Relaxed point defects in BSe (C2/m)

Each is one defect in a periodic cell, named by the atoms that it adds and removes. Nearby atoms may have rearranged, and its site needn't be the most stable one. Unless it was free, the lattice is the bulk crystal's, which may come from another functional.

Se in place of one B atom (B35Se37, charge -3), loosely relaxed in r2SCAN+rVV10:
72
Lattice="0 -9.752 0 4.4261 -4.876 8.1681 -10.5219 -4.876 8.3277" pbc="T T T"
Se -0.403 -3.41 2.619
Se -0.096 -9.786 2.664
Se -0.219 -6.55 2.685
B 0.952 -8.161 3.313
B 0.826 -4.874 3.338
B 1.525 -10.81 3.593
B -3.925 -11.408 4.906
B -3.93 -8.153 4.909
B -3.908 -4.905 4.869
Se -6.691 -9.786 5.343
Se -6.674 -6.524 5.334
Se -6.672 -3.29 5.329
Se 0.591 -11.496 5.375
Se 0.524 -8.053 5.429
Se 0.799 -4.897 5.408
Se -2.79 -13.027 5.581
Se -2.813 -9.778 5.612
Se -2.797 -6.528 5.58
B -5.395 -4.908 5.636
B -5.422 -11.414 5.678
B -5.427 -8.159 5.682
B 2.001 -12.986 5.766
B 1.985 -6.576 5.769
B 1.564 -9.777 6.044
B -3.608 -13.031 7.535
B -3.608 -6.525 7.533
B -3.636 -9.779 7.565
B 3.797 -8.139 7.641
Se -4.895 -4.908 7.632
B 3.775 -4.898 7.642
Se -4.94 -11.417 7.7
B 3.784 -11.398 7.654
Se -4.94 -8.152 7.704
Se 2.465 -13.02 7.797
Se 2.469 -6.534 7.795
Se 2.426 -9.767 7.867
Se -1.136 -11.395 8.643
Se -1.135 -8.148 8.645
Se -1.133 -14.649 8.65
B -2.444 -13.028 8.774
Se -8.73 -12.941 8.799
B -2.45 -9.776 8.784
Se -8.738 -6.595 8.827
B -2.443 -6.527 8.773
Se -8.711 -9.759 8.907
B -9.952 -14.647 8.988
B -10.033 -11.377 9.053
B -10.074 -8.184 9.091
Se -6.659 -14.59 10.36
B -0.66 -14.645 10.671
Se -3.274 -13.023 10.732
B -0.648 -11.393 10.664
Se -3.262 -9.78 10.74
B -0.639 -8.149 10.661
B -7.97 -6.463 10.701
Se -3.269 -6.532 10.731
B -8.069 -13.058 10.801
B -8.169 -9.75 10.927
Se 0.606 -16.265 11.013
Se 0.603 -13.027 11.017
Se 0.624 -9.777 10.979
Se -6.903 -11.4 11.272
Se -6.869 -8.126 11.263
B -2.16 -14.649 11.439
B -2.142 -11.404 11.436
B -2.136 -8.149 11.434
Se -7.625 -14.643 12.957
B -7.003 -11.478 13.361
B -6.991 -8.08 13.36
Se -6.002 -9.779 13.986
Se -5.688 -12.796 14.232
Se -5.684 -16.511 14.262

Se in place of one B atom (B35Se37, charge -2, atomic moments summing to 0.6 μB), loosely relaxed in r2SCAN+rVV10:
72
Lattice="0 -9.752 0 4.4261 -4.876 8.1681 -10.5219 -4.876 8.3277" pbc="T T T"
Se -0.399 -3.421 2.622
Se -0.062 -9.8 2.684
Se -0.196 -6.567 2.671
B 0.985 -8.163 3.301
B 0.835 -4.881 3.332
B 1.509 -10.825 3.6
B -3.926 -11.412 4.903
B -3.933 -8.16 4.907
B -3.91 -4.908 4.871
Se -6.689 -9.789 5.337
Se -6.677 -6.53 5.33
Se -6.672 -3.292 5.323
Se 0.59 -11.503 5.386
Se 0.584 -8.069 5.426
Se 0.785 -4.918 5.403
Se -2.796 -13.031 5.582
Se -2.816 -9.782 5.612
Se -2.802 -6.535 5.581
B -5.401 -4.914 5.636
B -5.424 -11.417 5.676
B -5.43 -8.163 5.682
B 1.974 -13.012 5.772
B 2.012 -6.558 5.775
B 1.563 -9.801 6.085
B -3.614 -13.036 7.535
B -3.612 -6.53 7.533
B -3.641 -9.783 7.564
Se -4.901 -4.913 7.631
Se -4.943 -11.422 7.698
B 3.737 -11.377 7.667
Se -4.942 -8.155 7.704
B 3.806 -8.121 7.652
B 3.78 -4.891 7.663
Se 2.455 -13.024 7.8
Se 2.477 -6.523 7.799
Se 2.425 -9.752 7.901
Se -1.136 -14.652 8.647
Se -1.142 -11.402 8.642
Se -1.138 -8.155 8.641
B -2.449 -13.034 8.772
Se -8.721 -12.949 8.783
B -2.452 -9.783 8.78
Se -8.723 -6.597 8.842
B -2.443 -6.531 8.768
Se -8.704 -9.76 8.894
B -9.939 -14.658 9.003
B -10.026 -11.378 9.03
B -10.063 -8.182 9.101
Se -6.649 -14.595 10.394
B -0.662 -14.651 10.667
Se -3.274 -13.028 10.731
B -0.651 -11.399 10.661
Se -3.264 -9.785 10.735
B -0.641 -8.153 10.657
B -7.961 -6.468 10.718
Se -3.268 -6.537 10.725
B -8.039 -13.043 10.765
B -8.165 -9.757 10.916
Se 0.603 -16.271 11.011
Se 0.598 -13.033 11.016
Se 0.616 -9.784 10.984
Se -6.877 -11.384 11.265
Se -6.867 -8.139 11.263
B -2.161 -14.654 11.435
B -2.145 -11.409 11.433
B -2.14 -8.154 11.428
Se -7.613 -14.617 12.988
B -7.031 -8.1 13.349
B -6.977 -11.446 13.364
Se -5.974 -9.738 14.009
Se -5.857 -16.356 14.15
Se -5.667 -12.76 14.245

One B vacancy (B71Se72, charge -1), relaxed in r2SCAN+rVV10:
143
Lattice="3.0479 9.752 -8.2479 3.0479 -9.752 -8.2479 -11.9001 0 -8.0884" pbc="T T T"
B -5.243 -0.015 -23.957
Se -6.127 -0.015 -22.024
B -5.051 -1.701 -21.326
B -5.053 1.671 -21.326
Se -2.542 -0.015 -21.088
Se -5.017 -1.656 -19.281
Se -5.019 1.624 -19.281
B -3.758 -0.015 -19.23
Se -0.898 -1.86 -18.951
Se -0.904 1.825 -18.952
B -3.705 -3.265 -18.932
B -3.707 3.235 -18.931
Se -3.128 -0.017 -17.251
B -1.84 -1.679 -17.16
B -1.841 1.646 -17.158
Se -3.23 -3.248 -16.915
Se -3.228 3.217 -16.914
Se 0.543 -3.273 -15.959
Se 0.559 -0.018 -15.965
Se 0.543 3.241 -15.961
Se -6.955 -4.898 -15.872
Se -6.956 -1.639 -15.876
B -0.76 -1.633 -15.851
Se -6.954 1.609 -15.876
B -0.759 1.599 -15.852
Se -6.953 4.868 -15.873
Se -6.956 -8.174 -15.787
B -0.779 -4.893 -15.837
B -0.778 4.861 -15.836
Se -6.956 8.145 -15.788
B -8.261 -6.523 -15.733
B -8.26 -3.267 -15.74
B -8.264 -0.015 -15.743
B -8.258 3.237 -15.742
B -8.261 6.492 -15.733
Se -1.616 -4.892 -13.881
B 1.005 -3.272 -13.941
B -6.474 -1.642 -13.853
Se -1.605 -1.634 -13.898
B 1.02 -0.017 -13.945
B -6.475 1.611 -13.853
Se -1.604 1.602 -13.899
B 1.007 3.239 -13.942
Se -1.615 4.86 -13.881
Se -9.16 -6.466 -13.81
B -6.472 -4.909 -13.847
Se -9.09 -3.258 -13.786
Se -9.096 -0.015 -13.793
Se -9.089 3.228 -13.79
B -6.472 4.879 -13.848
Se -9.159 6.438 -13.81
B -6.561 -8.144 -13.738
B -6.56 8.114 -13.74
Se 2.261 -4.897 -13.589
Se 2.267 -1.648 -13.591
Se 2.267 1.615 -13.592
Se 2.262 4.866 -13.591
Se -5.24 -6.546 -13.494
Se -5.226 -3.265 -13.507
Se -5.221 -0.014 -13.504
Se -5.227 3.237 -13.507
Se -5.239 6.516 -13.496
B -0.499 -6.516 -13.168
B -0.497 -3.265 -13.177
B -0.487 -0.016 -13.184
B -0.496 3.233 -13.179
B -0.499 6.484 -13.167
B -7.978 -4.887 -13.084
B -7.976 -1.635 -13.083
B -7.977 1.606 -13.083
B -7.978 4.858 -13.085
B 2.176 -4.892 -11.527
B 2.17 -1.644 -11.529
B 2.171 1.61 -11.53
B 2.176 4.859 -11.528
B -5.234 -6.513 -11.425
B -5.326 -3.234 -11.439
B -5.332 -0.016 -11.432
B -5.327 3.203 -11.439
B -5.232 6.481 -11.426
Se -0.584 -6.508 -11.102
Se -0.589 -3.266 -11.108
Se -0.586 -0.016 -11.115
Se -0.588 3.234 -11.108
Se -0.585 6.475 -11.1
Se -8.048 -4.903 -11.02
Se -8.094 -1.638 -11.016
Se -8.096 1.607 -11.015
Se -8.047 4.873 -11.021
B 0.662 -8.142 -10.76
Se 3.292 -6.522 -10.825
B 0.674 -4.892 -10.764
Se -4.199 -4.818 -10.771
Se 3.293 -3.265 -10.823
B 0.666 -1.642 -10.764
Se 3.288 -0.017 -10.825
B 0.667 1.612 -10.765
Se 3.295 3.231 -10.824
Se -4.2 4.785 -10.77
B 0.675 4.86 -10.765
Se 3.291 6.488 -10.826
B 0.661 8.111 -10.759
B -6.824 -3.251 -10.672
Se -4.211 -1.62 -10.743
B -6.837 -0.015 -10.667
Se -4.211 1.59 -10.744
B -6.826 3.221 -10.673
B 2.47 -6.527 -8.874
B 2.462 -3.267 -8.871
B 2.458 -0.015 -8.873
B 2.464 3.237 -8.872
B 2.47 6.495 -8.875
B -5.003 -4.883 -8.811
B -5.029 -1.638 -8.786
B -5.03 1.608 -8.786
B -5.005 4.853 -8.812
Se 1.15 -8.141 -8.737
Se 1.159 -4.894 -8.741
Se -6.329 -3.269 -8.65
Se 1.151 -1.641 -8.741
Se 1.152 1.611 -8.741
Se -6.33 3.238 -8.65
Se 1.16 4.863 -8.741
Se 1.149 8.11 -8.736
Se -6.343 -0.015 -8.639
Se -2.525 -3.26 -7.711
Se -2.536 -0.015 -7.707
Se -2.526 3.227 -7.712
B -3.845 -1.64 -7.57
B -3.846 1.609 -7.57
B -2.046 -3.262 -5.689
B -2.05 -0.015 -5.685
B -2.045 3.231 -5.689
Se -4.674 -1.641 -5.618
Se -4.674 1.61 -5.618
Se -0.789 -1.637 -5.342
Se -0.789 1.607 -5.341
B -3.552 -0.015 -4.915
B -0.884 -1.641 -3.277
B -0.882 1.607 -3.276
Se -3.647 -0.016 -2.849
Se 0.238 -0.018 -2.567
B -0.593 -0.016 -0.615
